Relaxed structures: Bi2InSe4Cl

In Bi2InSe4Cl, a fraction x of the Se atoms was replaced by Te. Every composition used one cell of 8 atoms with 4 of these sites, and the atoms and the lattice relaxed.

Bi2InSe4Cl (C2/m), relaxed in PBEsol+D3 (SIESTA):
{"group": "C2/m", "cell": {"a": 12.609, "b": 4.05, "c": 8.652, "beta": 114.15}, "sites": [["Bi", "4i", 0.1963, 0, 0.7129], ["Cl", "2d", 0, 0.5, 0.5], ["In", "2a", 0, 0, 0], ["Se", "4i", 0.1284, 0.5, 0.9418], ["Se", "4i", 0.1591, 0, 0.326]]}

Bi2InTeSe3Cl (Cm), unstable to distortion according to a learned potential, relaxed in r2SCAN (our DFT code):
{"group": "Cm", "cell": {"a": 13.345, "b": 4.106, "c": 9.934, "beta": 120.72}, "sites": [["Bi", "2a", 0.1939, 0, 0.7506], ["Bi", "2a", 0.3087, 0.5, 0.2436], ["Cl", "2a", 0.0044, 0.5, 0.4992], ["In", "2a", 0.4976, 0.5, 0.9951], ["Se", "2a", 0.117, 0.5, 0.9364], ["Se", "2a", 0.318, 0.5, 0.7019], ["Se", "2a", 0.38, 0, 0.0572], ["Te", "2a", 0.1805, 0, 0.316]]}

Bi2InTeSe3Cl (Cm), unstable to distortion according to a learned potential, relaxed in PBEsol+D3 (SIESTA):
{"group": "Cm", "cell": {"a": 12.735, "b": 4.106, "c": 8.962, "beta": 115.16}, "sites": [["Bi", "2a", 0.1901, 0, 0.7281], ["Bi", "2a", 0.3034, 0.5, 0.273], ["Cl", "2a", 0.0016, 0.5, 0.4941], ["In", "2a", 0.0027, 0, 0.0105], ["Se", "2a", 0.1259, 0.5, 0.9427], ["Se", "2a", 0.1641, 0, 0.3208], ["Se", "2a", 0.3717, 0, 0.0603], ["Te", "2a", 0.3406, 0.5, 0.6705]]}

Bi2InTe2Se2Cl (Cm), unstable to distortion according to a learned potential, relaxed in r2SCAN (our DFT code) (doubtful: it relaxed to a cell whose proportions differ from the given one's by over 8%):
{"group": "Cm", "cell": {"a": 13.882, "b": 4.171, "c": 10.214, "beta": 122.75}, "sites": [["Bi", "2a", 0.193, 0, 0.7377], ["Bi", "2a", 0.3048, 0.5, 0.2461], ["Cl", "2a", 0.0044, 0.5, 0.5048], ["In", "2a", 0.0054, 0, 0.9904], ["Se", "2a", 0.1134, 0.5, 0.9368], ["Se", "2a", 0.3143, 0.5, 0.7007], ["Te", "2a", 0.1826, 0, 0.3151], ["Te", "2a", 0.3821, 0, 0.0684]]}

Bi2InTe2Se2Cl (Cm), unstable to distortion according to a learned potential, relaxed in PBEsol+D3 (SIESTA):
{"group": "Cm", "cell": {"a": 12.92, "b": 4.173, "c": 8.972, "beta": 114.44}, "sites": [["Bi", "2a", 0.1973, 0, 0.7149], ["Bi", "2a", 0.3071, 0.5, 0.2936], ["Cl", "2a", 0.496, 0, 0.5128], ["In", "2a", 0.0046, 0, 0.9757], ["Se", "2a", 0.1339, 0.5, 0.9431], ["Se", "2a", 0.3345, 0.5, 0.6706], ["Te", "2a", 0.1506, 0, 0.3249], ["Te", "2a", 0.376, 0, 0.0643]]}

Bi2InTe3SeCl (Cm), unstable to distortion according to a learned potential, relaxed in r2SCAN (our DFT code):
{"group": "Cm", "cell": {"a": 13.947, "b": 4.243, "c": 10.359, "beta": 122.48}, "sites": [["Bi", "2a", 0.1873, 0, 0.75], ["Bi", "2a", 0.3082, 0.5, 0.2431], ["Cl", "2a", 0.4986, 0, 0.5058], ["In", "2a", 0.0092, 0, 0.9934], ["Se", "2a", 0.1178, 0.5, 0.9412], ["Te", "2a", 0.1841, 0, 0.3075], ["Te", "2a", 0.3111, 0.5, 0.6889], ["Te", "2a", 0.3838, 0, 0.0701]]}

Bi2InTe3SeCl (Cm), unstable to distortion according to a learned potential, relaxed in PBEsol+D3 (SIESTA):
{"group": "Cm", "cell": {"a": 13.104, "b": 4.237, "c": 9.245, "beta": 115.73}, "sites": [["Bi", "2a", 0.1908, 0, 0.7276], ["Bi", "2a", 0.3059, 0.5, 0.2735], ["Cl", "2a", 0.497, 0, 0.5077], ["In", "2a", 0.0089, 0, 0.9901], ["Se", "2a", 0.1297, 0.5, 0.9425], ["Te", "2a", 0.1578, 0, 0.3233], ["Te", "2a", 0.3343, 0.5, 0.6687], ["Te", "2a", 0.3756, 0, 0.0667]]}

Bi2InTe4Cl (C2/m), unstable to distortion according to a learned potential, relaxed in r2SCAN (our DFT code):
{"group": "C2/m", "cell": {"a": 14.392, "b": 4.311, "c": 10.601, "beta": 124.01}, "sites": [["Bi", "4i", 0.1888, 0, 0.7507], ["Cl", "2d", 0, 0.5, 0.5], ["In", "2a", 0, 0, 0], ["Te", "4i", 0.1132, 0.5, 0.9278], ["Te", "4i", 0.1924, 0, 0.3085]]}
